Relaxed surfaces of Rb3CoSe3 (Cmce)

Miller indices refer to the conventional cell with roughly a = 19.4 Å, b = 7.1 Å, c = 13.3 Å. A slab's termination, or an adsorbate's site, needn't be the most stable one. Unless it was free, the lattice is the bulk crystal's, which may come from another functional.

A (001) slab (8 Co, 24 Rb and 24 Se atoms), relaxed in r2SCAN+rVV10:
56
Lattice="7.064 0 0 0 19.7442 0 0 0 27.1281" pbc="T T F"
Rb 1.238 0 7.969
Rb 4.77 9.872 7.969
Rb 5.875 3.455 8.484
Rb 2.343 6.417 8.484
Rb 2.343 13.327 8.484
Rb 5.875 16.289 8.484
Se 2.339 3.023 8.688
Se 5.871 6.849 8.688
Se 5.871 12.895 8.688
Se 2.339 16.721 8.688
Se 4.866 0 9.049
Se 1.334 9.872 9.049
Co 3.528 1.717 10.188
Co 7.06 8.155 10.188
Co 7.06 11.589 10.188
Co 3.528 18.028 10.188
Se 2.19 0 11.289
Se 5.722 9.872 11.289
Se 4.693 3.001 11.731
Se 1.161 6.871 11.731
Se 1.161 12.874 11.731
Se 4.693 16.743 11.731
Rb 1.142 3.43 11.968
Rb 4.674 6.442 11.968
Rb 4.674 13.303 11.968
Rb 1.142 16.314 11.968
Rb 5.998 0 12.391
Rb 2.466 9.872 12.391
Rb 2.466 0 14.737
Rb 5.998 9.872 14.737
Rb 4.674 3.43 15.16
Rb 1.142 6.442 15.16
Rb 1.142 13.303 15.16
Rb 4.674 16.314 15.16
Se 1.161 3.001 15.397
Se 4.693 6.871 15.397
Se 4.693 12.874 15.397
Se 1.161 16.743 15.397
Se 5.722 0 15.839
Se 2.19 9.872 15.839
Co 7.06 1.717 16.94
Co 3.528 8.155 16.94
Co 3.528 11.589 16.94
Co 7.06 18.028 16.94
Se 1.334 0 18.079
Se 4.866 9.872 18.079
Se 5.871 3.023 18.44
Se 2.339 6.849 18.44
Se 2.339 12.895 18.44
Se 5.871 16.721 18.44
Rb 2.343 3.455 18.644
Rb 5.875 6.417 18.644
Rb 5.875 13.327 18.644
Rb 2.343 16.289 18.644
Rb 4.77 0 19.159
Rb 1.238 9.872 19.159

A (100) slab (8 Co, 24 Rb and 24 Se atoms), relaxed in r2SCAN+rVV10:
56
Lattice="7.064 0 0 0 13.4396 0 0 0 32.644" pbc="T T F"
Rb 2.302 1.837 7.937
Rb 5.834 4.883 7.936
Rb 1.23 8.556 7.936
Rb 4.762 11.602 7.937
Se 5.834 1.477 8.328
Se 2.301 5.243 8.328
Se 4.763 8.196 8.328
Se 1.23 11.963 8.328
Co 0 0 9.623
Co 3.532 6.72 9.622
Se 1.318 1.116 11.357
Rb 4.602 2.173 11.377
Rb 1.071 4.547 11.377
Se 4.85 5.604 11.358
Se 2.214 7.836 11.358
Rb 5.993 8.892 11.377
Rb 2.462 11.267 11.377
Se 5.746 12.324 11.357
Co 0 0 13.092
Co 3.532 6.72 13.092
Se 5.906 1.535 14.384
Se 2.374 5.185 14.384
Se 4.69 8.254 14.384
Se 1.158 11.905 14.384
Rb 2.391 1.75 14.817
Rb 5.923 4.97 14.817
Rb 1.141 8.47 14.817
Rb 4.673 11.69 14.817
Rb 5.923 1.75 17.827
Rb 2.391 4.97 17.827
Rb 4.673 8.47 17.827
Rb 1.141 11.69 17.827
Se 2.374 1.535 18.26
Se 5.906 5.185 18.26
Se 1.158 8.255 18.26
Se 4.69 11.905 18.26
Co 3.532 0 19.552
Co 0 6.72 19.552
Se 4.85 1.116 21.286
Rb 1.071 2.172 21.267
Rb 4.602 4.547 21.267
Se 1.318 5.604 21.287
Se 5.746 7.836 21.287
Rb 2.462 8.892 21.267
Rb 5.993 11.267 21.267
Se 2.214 12.324 21.286
Co 3.532 0 23.022
Co 0 6.72 23.021
Se 2.301 1.476 24.316
Se 5.834 5.243 24.316
Se 1.23 8.197 24.316
Se 4.763 11.963 24.316
Rb 5.834 1.837 24.708
Rb 2.302 4.883 24.707
Rb 4.762 8.557 24.707
Rb 1.23 11.603 24.708

A (101) slab (8 Co, 24 Rb and 24 Se atoms), relaxed in r2SCAN+rVV10 with the first 24 atoms held:
56
Lattice="7.064 0 0 0 23.8842 0 0 0 28.1738" pbc="T T F"
Rb 4.647 3.751 11.817
Rb 2.417 15.694 11.817
Se 1.385 8.153 12.178
Se 5.679 20.096 12.178
Co 0 6.148 12.272
Co 0 18.09 12.272
Rb 4.596 8.831 13.173
Rb 2.468 20.773 13.173
Rb 1.115 1.271 13.505
Rb 5.949 13.213 13.505
Se 4.657 0.995 13.884
Se 2.407 12.937 13.884
Se 5.939 5.97 14.29
Se 1.125 17.912 14.29
Rb 2.417 5.693 14.669
Rb 4.647 17.635 14.669
Rb 1.064 10.075 15.001
Rb 6 22.017 15.001
Co 3.532 0.816 15.902
Co 3.532 12.758 15.902
Se 4.917 10.753 15.996
Se 2.147 22.695 15.996
Rb 5.949 3.213 16.357
Rb 1.115 15.155 16.357
Rb 4.781 9.342 8.001
Rb 2.283 21.285 8.001
Se 1.229 9.246 8.385
Se 5.835 21.188 8.385
Rb 2.231 6.28 9.437
Rb 4.833 18.222 9.437
Co 0.011 8.981 10.336
Co 7.053 20.924 10.336
Se 5.712 6.92 10.371
Se 1.352 18.862 10.371
Se 5.875 10.89 10.874
Rb 2.349 11.33 10.895
Se 1.189 22.832 10.874
Rb 4.715 23.272 10.895
Se 1.146 4.208 11.756
Se 5.918 16.15 11.756
Se 2.386 2.756 16.418
Se 4.678 14.698 16.418
Rb 5.881 7.576 17.279
Se 2.343 8.016 17.3
Rb 1.183 19.518 17.279
Se 4.721 19.959 17.3
Se 4.883 0.044 17.803
Co 3.543 9.925 17.838
Se 2.181 11.986 17.803
Co 3.521 21.867 17.838
Rb 1.301 0.684 18.737
Rb 5.763 12.627 18.737
Se 4.761 9.66 19.788
Se 2.303 21.603 19.788
Rb 1.249 9.564 20.173
Rb 5.815 21.506 20.173
